Relaxed structures: P42/mnm NiF2(110) on Pn-3m SiC2N4(110)

3 cells of NiF2(110) on 1 of SiC2N4(110), with [1-10] along [001]; the film is strained by +2.4% and +1.7% in the plane and −0.6% along its normal. The learned potential PET-MAD placed the film on the substrate, for up to three pairs of terminations. DFT then relaxed up to 6 Å on each side of the interface, with the rest of the substrate held and the rest of the film rigid, and the same atoms of each slab alone.

The strained slab of P42/mnm NiF2(110) alone (72 F and 36 Ni atoms), relaxed in r2SCAN+rVV10:
108
Lattice="6.6394 0 0 0 9.3895 0 0 0 32" pbc="T T F"
F 6.144 1.025 6.646
F 6.144 7.282 6.649
F 6.141 4.155 6.652
F 1.586 2.587 7.822
F 4.061 2.588 7.819
Ni 6.143 2.588 7.805
F 1.588 5.72 7.819
F 4.057 5.719 7.818
Ni 6.142 5.719 7.809
F 1.584 8.85 7.826
F 4.06 8.849 7.812
Ni 6.141 8.849 7.803
Ni 2.824 1.024 7.945
Ni 2.823 4.153 7.946
Ni 2.823 7.285 7.95
F 6.14 1.023 9.151
F 6.146 4.152 9.152
F 6.138 7.287 9.152
F 2.818 1.023 9.88
F 2.822 4.153 9.881
F 2.821 7.283 9.885
Ni 6.14 1.025 11.109
F 0.81 2.59 11.134
F 4.831 2.589 11.13
Ni 6.14 4.153 11.11
F 0.807 5.718 11.139
F 4.832 5.718 11.135
Ni 6.138 7.283 11.109
F 0.806 8.848 11.132
F 4.832 8.849 11.13
Ni 2.821 2.588 11.156
Ni 2.82 5.717 11.158
Ni 2.819 8.849 11.157
F 2.82 1.023 12.405
F 2.82 4.153 12.405
F 2.82 7.283 12.405
F 6.14 1.023 13.105
F 6.14 4.153 13.105
F 6.14 7.283 13.105
Ni 2.821 1.023 14.379
F 1.517 2.584 14.381
F 4.124 2.589 14.379
Ni 6.139 2.588 14.379
Ni 2.821 4.152 14.379
F 1.517 5.714 14.381
F 4.124 5.719 14.379
Ni 6.139 5.718 14.379
Ni 2.821 7.282 14.379
F 1.517 8.844 14.381
F 4.124 8.849 14.379
Ni 6.139 8.848 14.379
F 6.14 1.023 15.652
F 6.14 4.153 15.652
F 6.14 7.283 15.652
F 2.821 1.023 16.352
F 2.821 4.153 16.352
F 2.821 7.283 16.352
Ni 6.14 1.023 17.626
F 0.804 2.589 17.627
Ni 2.82 2.588 17.627
F 4.836 2.584 17.628
Ni 6.14 4.152 17.626
F 0.804 5.719 17.627
Ni 2.82 5.718 17.627
F 4.836 5.714 17.628
Ni 6.14 7.282 17.626
F 0.804 8.849 17.627
Ni 2.82 8.848 17.627
F 4.836 8.844 17.628
F 2.82 1.023 18.9
F 2.82 4.153 18.9
F 2.82 7.283 18.9
F 6.14 1.023 19.6
F 6.14 4.153 19.6
F 6.14 7.283 19.6
Ni 6.141 2.588 20.826
Ni 6.141 5.718 20.826
Ni 6.141 8.848 20.826
Ni 2.82 1.024 20.9
F 1.511 2.589 20.871
F 4.131 2.588 20.866
Ni 2.82 4.154 20.9
F 1.511 5.719 20.871
F 4.131 5.718 20.866
Ni 2.82 7.283 20.9
F 1.511 8.848 20.871
F 4.131 8.848 20.866
F 6.142 1.023 22.103
F 6.142 4.152 22.103
F 6.142 7.282 22.103
F 2.823 1.02 22.857
F 2.823 4.15 22.857
F 2.823 7.28 22.857
Ni 6.138 1.026 24.012
Ni 6.138 4.156 24.012
Ni 6.138 7.285 24.012
F 0.739 2.59 24.208
Ni 2.819 2.585 24.248
F 4.902 2.589 24.205
F 0.739 5.72 24.208
Ni 2.819 5.715 24.248
F 4.902 5.719 24.205
Ni 2.819 8.845 24.248
F 4.902 8.849 24.205
F 0.739 8.85 24.208
F 2.823 1.018 25.365
F 2.823 4.148 25.365
F 2.823 7.278 25.365
